Relaxed structures: I41md NbP(001) on Fm-3m PbSe(100)

8 cells of NbP(001) on 5 of PbSe(100), with [110] along [01-3]; the film is strained by +3.0% and +3.0% in the plane and −2.6% along its normal. The learned potential PET-MAD placed the film on the substrate, for up to three pairs of terminations. DFT then relaxed up to 6 Å on each side of the interface, with the rest of the substrate held and the rest of the film rigid, and the same atoms of each slab alone.

The interface (40 Nb, 40 P, 40 Pb and 40 Se atoms), relaxed in r2SCAN+rVV10:
160
Lattice="4.3452 8.6904 0 -8.6904 4.3452 0 0 0 50.4" pbc="T T F"
Pb -2.178 2.171 7.322
Se -4.348 4.338 7.301
Se -0.002 4.338 7.301
Pb -6.523 6.516 7.322
Pb -2.178 6.516 7.322
Pb 2.167 6.516 7.322
Se -4.348 8.683 7.301
Se -0.003 8.683 7.301
Pb -2.178 10.861 7.322
Se -4.348 13.028 7.301
Se -2.177 2.169 10.206
Pb -4.349 4.345 10.199
Pb -0.003 4.345 10.199
Se -6.522 6.514 10.206
Se -2.177 6.514 10.206
Se 2.168 6.514 10.206
Pb -4.349 8.69 10.199
Pb -0.003 8.69 10.199
Pb 4.342 8.69 10.199
Se -2.177 10.859 10.206
Se 0 0 13.408
Pb -2.173 2.173 13.408
Se -4.345 4.345 13.408
Se 0 4.345 13.408
Pb -6.518 6.518 13.408
Pb -2.173 6.518 13.408
Pb 2.173 6.518 13.408
Se -4.345 8.69 13.408
Se 0 8.69 13.408
Pb -2.173 10.863 13.408
Pb 0 0 16.48
Se -2.173 2.173 16.48
Pb -4.345 4.345 16.48
Pb 0 4.345 16.48
Se -6.518 6.518 16.48
Se -2.173 6.518 16.48
Se 2.173 6.518 16.48
Pb -4.345 8.69 16.48
Pb 0 8.69 16.48
Se -2.173 10.863 16.48
Se 0 0 19.553
Pb -2.173 2.173 19.553
Se -4.345 4.345 19.553
Se 0 4.345 19.553
Pb -6.518 6.518 19.553
Pb -2.173 6.518 19.553
Pb 2.173 6.518 19.553
Se -4.345 8.69 19.553
Se 0 8.69 19.553
Pb -2.173 10.863 19.553
Pb 0 0 22.625
Se -2.173 2.173 22.625
Pb -4.345 4.345 22.625
Pb 0 4.345 22.625
Se -6.518 6.518 22.625
Se -2.173 6.518 22.625
Se 2.173 6.518 22.625
Pb -4.345 8.69 22.625
Pb 0 8.69 22.625
Se -2.173 10.863 22.625
Pb -2.159 2.172 25.596
Se -4.283 4.347 25.596
Se 0.015 4.307 25.63
Pb -6.566 6.504 25.588
Pb -2.131 6.481 25.587
Pb 2.168 6.533 25.555
Se -4.339 8.679 25.582
Se 0.016 8.687 25.56
Pb -2.223 10.77 25.556
Se -4.322 13.001 25.586
Pb -5.914 3.952 28.497
Pb 2.299 5.178 28.606
Pb -2.836 7.495 28.686
Pb 1.984 8.864 28.683
Se 0.101 1.436 29.147
Pb -2.578 3.95 29.147
Se -0.88 9.833 29.131
Se -3.827 10.905 29.126
Se -0.079 6.531 29.197
Se -5.519 6.777 29.192
Nb -2.729 9.406 31.131
Nb -3.893 12.643 31.098
Nb -0.605 2.787 31.23
Nb -4.905 5.099 31.211
Nb 1.541 7.097 31.247
Nb 0.432 10.475 31.204
Nb -1.602 6.097 31.256
Nb -5.963 8.254 31.329
P -1.694 11.622 32.038
P -2.758 3.95 32.053
P 0.52 4.91 32.066
P -7.111 6.097 32.069
P -3.753 7.24 32.069
P -0.57 8.285 32.086
P 2.608 9.326 32.052
P -4.925 10.444 32.068
Nb -1.127 9.926 33.937
Nb -2.212 2.288 33.956
Nb 1.043 3.365 33.982
Nb -6.558 4.478 33.958
Nb -3.293 5.569 33.966
Nb -0.034 6.629 33.953
Nb 3.213 7.728 33.963
Nb -4.369 8.821 33.977
P -0.048 1.202 34.862
P -4.38 3.39 34.854
P -1.132 4.465 34.859
P 2.132 5.55 34.861
P -5.461 6.647 34.863
P -2.198 7.734 34.863
P 1.038 8.817 34.862
P -3.297 10.998 34.858
Nb -2.754 3.927 36.742
Nb 0.505 5.013 36.742
Nb -7.099 6.1 36.742
Nb -3.84 7.186 36.742
Nb -0.582 8.272 36.742
Nb 2.677 9.359 36.742
Nb -4.927 10.445 36.742
Nb -1.668 11.531 36.742
P -0.58 2.842 37.637
P -4.926 5.014 37.637
P -1.667 6.101 37.637
P 1.592 7.187 37.637
P -6.012 8.273 37.637
P -2.753 9.36 37.637
P 0.506 10.446 37.637
P -3.839 12.618 37.637
Nb -0.03 1.213 39.501
Nb -4.375 3.386 39.501
Nb -1.116 4.472 39.501
Nb 2.143 5.558 39.501
Nb -5.462 6.645 39.501
Nb -2.203 7.731 39.501
Nb 1.056 8.817 39.501
Nb -3.289 10.99 39.501
P -2.202 2.298 40.422
P 1.057 3.384 40.422
P -6.547 4.471 40.422
P -3.288 5.557 40.422
P -0.029 6.643 40.422
P 3.23 7.73 40.422
P -4.374 8.816 40.422
P -1.115 9.902 40.422
Nb -0.569 2.841 42.347
Nb -4.914 5.014 42.347
Nb -1.655 6.1 42.347
Nb 1.604 7.186 42.347
Nb -6 8.273 42.347
Nb -2.741 9.359 42.347
Nb 0.518 10.445 42.347
Nb -3.828 12.618 42.347
P -2.743 3.926 43.161
P 0.515 5.012 43.161
P -7.089 6.098 43.161
P -3.83 7.185 43.161
P -0.571 8.271 43.161
P 2.688 9.357 43.161
P -4.916 10.444 43.161
P -1.657 11.53 43.161

The strained slab of I41md NbP(001) alone (40 Nb and 40 P atoms), relaxed in r2SCAN+rVV10:
80
Lattice="4.3452 8.6904 0 -8.6904 4.3452 0 0 0 25.6" pbc="T T F"
Nb -0.578 2.828 6.989
Nb -4.923 5 6.992
Nb -1.664 6.086 6.992
Nb 1.595 7.173 6.992
Nb -6.009 8.259 6.989
Nb -2.751 9.345 6.989
Nb 0.508 10.432 6.989
Nb -3.837 12.604 6.992
P -2.75 3.913 7.355
P 0.509 5 7.356
P -7.096 6.087 7.356
P -3.837 7.173 7.356
P -0.578 8.26 7.356
P 2.681 9.346 7.355
P -4.923 10.431 7.356
P -1.664 11.517 7.356
Nb -2.205 2.284 9.382
Nb 1.054 3.371 9.382
Nb -6.55 4.457 9.381
Nb -3.291 5.543 9.381
Nb -0.032 6.63 9.381
Nb 3.227 7.716 9.381
Nb -4.377 8.802 9.382
Nb -1.118 9.888 9.382
P -0.033 1.198 10.312
P -4.378 3.37 10.313
P -1.119 4.457 10.313
P 2.14 5.543 10.313
P -5.464 6.63 10.313
P -2.205 7.716 10.313
P 1.054 8.802 10.313
P -3.291 10.974 10.313
Nb -2.748 3.914 12.208
Nb 0.511 5 12.208
Nb -7.093 6.086 12.208
Nb -3.834 7.173 12.208
Nb -0.575 8.259 12.208
Nb 2.683 9.345 12.208
Nb -4.921 10.431 12.208
Nb -1.662 11.518 12.208
P -0.574 2.828 13.103
P -4.92 5.001 13.103
P -1.661 6.087 13.103
P 1.598 7.174 13.103
P -6.006 8.26 13.103
P -2.747 9.346 13.103
P 0.512 10.432 13.103
P -3.833 12.605 13.103
Nb -0.024 1.2 14.967
Nb -4.369 3.372 14.967
Nb -1.11 4.459 14.967
Nb 2.149 5.545 14.967
Nb -5.455 6.631 14.967
Nb -2.197 7.718 14.967
Nb 1.062 8.804 14.967
Nb -3.283 10.976 14.967
P -2.196 2.285 15.888
P 1.063 3.371 15.888
P -6.541 4.457 15.888
P -3.282 5.544 15.888
P -0.023 6.63 15.888
P 3.236 7.716 15.888
P -4.368 8.803 15.888
P -1.11 9.889 15.888
Nb -0.563 2.828 17.813
Nb -4.908 5 17.813
Nb -1.649 6.087 17.813
Nb 1.61 7.173 17.813
Nb -5.994 8.259 17.813
Nb -2.735 9.345 17.813
Nb 0.524 10.432 17.813
Nb -3.822 12.604 17.813
P -2.737 3.913 18.628
P 0.521 4.999 18.628
P -7.083 6.085 18.628
P -3.824 7.171 18.628
P -0.565 8.258 18.628
P 2.694 9.344 18.628
P -4.91 10.43 18.628
P -1.651 11.517 18.628
